Relaxed surfaces of ZnGa2S4 (I-4)

Miller indices refer to the conventional cell with roughly a = 5.3 Å, c = 10.3 Å. A slab's termination, or an adsorbate's site, needn't be the most stable one. Unless it was free, the lattice is the bulk crystal's, which may come from another functional.

A (101) slab (6 Ga, 12 S and 3 Zn atoms), relaxed in r2SCAN+rVV10 with the first 7 atoms held:
21
Lattice="5.2761 0 0 -2.638 5.8063 0 0 0 26.8759" pbc="T T F"
S 1.336 5.244 11.67
Zn 2.638 3.409 12.282
S 1.259 1.609 12.826
Ga 0 5.713 13.457
S -1.336 3.991 14.127
Ga 0 2.211 14.632
S 4.017 0.396 15.206
S 3.921 1.832 6.883
Zn 4.987 0.261 7.988
S 1.274 4.038 8.121
Ga 2.712 2.32 8.63
S 1.376 0.62 9.496
Ga -0.023 4.569 9.9
S 3.993 2.8 10.531
S 1.306 2.832 16.432
Zn 2.654 1.053 16.93
S -1.273 4.971 17.528
Ga 0.035 3.201 18.269
S 3.905 1.519 18.921
Ga 2.332 5.364 18.891
S 1.32 3.799 20.015

A (100) slab (8 Ga, 16 S and 4 Zn atoms), relaxed in r2SCAN+rVV10:
28
Lattice="5.2761 0 0 0 10.3449 0 0 0 24.6119" pbc="T T F"
S 1.261 6.369 6.819
S 3.993 9.138 6.941
Ga 0.037 7.689 8.044
Zn 2.336 5.575 8.552
Ga 2.964 9.926 8.665
S 3.962 1.379 9.596
S 1.267 3.809 9.636
S 4.019 6.569 9.681
S 1.263 8.97 9.661
Zn 0.034 0.051 11.01
Ga 2.623 2.594 11.009
Ga 5.242 5.158 10.958
S 1.322 6.53 12.212
S 4.006 3.835 12.332
S 3.908 9.007 12.28
S 1.316 1.357 12.4
Zn 2.604 5.223 13.602
Ga 0.015 7.767 13.602
Ga 2.672 10.33 13.654
S 3.895 1.396 14.931
S 1.375 3.797 14.951
S 3.952 6.551 15.016
S 1.371 8.981 14.976
Ga 4.95 4.754 15.947
Zn 0.302 0.403 16.06
Ga 2.602 2.517 16.568
S 3.921 3.966 17.67
S 1.377 1.197 17.793

A (103) slab (8 Ga, 16 S and 4 Zn atoms), relaxed in r2SCAN+rVV10 with the first 12 atoms held:
28
Lattice="5.2761 0 0 -2.638 9.4545 0 0 0 24.8282" pbc="T T F"
Ga 0 2.83 10.261
S 3.941 4.626 10.708
Ga 0 6.453 10.983
S -1.379 8.244 11.282
Zn 2.638 0.622 11.704
S 1.336 2.518 12.085
S 1.379 6.008 12.743
Ga 2.638 7.868 13.148
S 3.941 0.209 13.594
Ga 0 2.036 13.869
S 3.897 3.827 14.168
Zn 0 5.66 14.591
S -1.449 5.49 6.817
S -0.97 9.174 7.035
Ga -0.357 7.128 7.665
S 1.265 3.14 8.348
Ga 2.427 1.23 8.389
Zn 2.712 5.009 8.727
S 1.304 6.924 9.173
S 4.074 0.902 9.841
S -1.283 7.588 14.953
S 1.37 1.606 15.609
Ga 2.701 3.453 16.149
S 1.296 5.297 16.488
Ga 2.404 7.24 16.535
Zn -0.328 1.313 17.2
S 1.682 8.722 17.865
S 3.836 3.077 17.961

A (102) slab (12 Ga, 24 S and 6 Zn atoms), relaxed in r2SCAN+rVV10 with the first 14 atoms held:
42
Lattice="5.2761 0 0 0 14.7772 0 0 0 23.3176" pbc="T T F"
Zn 2.638 1.737 10.72
S 1.336 3.671 10.723
S 1.379 7.223 10.687
Ga 2.638 9.126 10.72
Ga 2.638 12.82 10.72
S 1.259 14.635 10.664
S 1.303 10.974 10.807
S 3.897 5.362 12.51
S 4.017 12.727 12.533
Ga 0 3.548 12.567
Zn 0 7.242 12.567
S 3.974 9.176 12.57
Ga 0 14.631 12.567
S 3.941 1.702 12.654
S 1.719 14.768 6.289
S 1.153 11.161 6.808
S 1.155 7.343 6.864
S 1.283 3.591 6.987
Ga 2.287 12.88 7.348
Ga 2.431 1.709 7.372
Zn 2.353 5.647 7.516
Ga 0.078 7.41 8.779
S 3.879 9.154 8.802
Zn 0.055 10.968 8.776
S 4.081 1.664 8.861
Ga 5.243 3.656 8.901
S 3.942 12.992 8.878
S 3.984 5.493 9.046
S 1.355 10.863 14.282
S 1.365 3.42 14.363
Ga 2.676 8.902 14.44
Zn 2.613 12.776 14.394
S 1.377 14.729 14.402
Ga 2.702 5.34 14.522
S 1.269 7.166 14.529
Ga 4.96 10.829 15.699
Zn 4.968 3.484 15.969
Ga 5.071 14.727 15.984
S 3.915 9.052 16.32
S 3.783 5.29 16.416
S 3.976 12.763 16.352
S 4.321 1.598 17.057
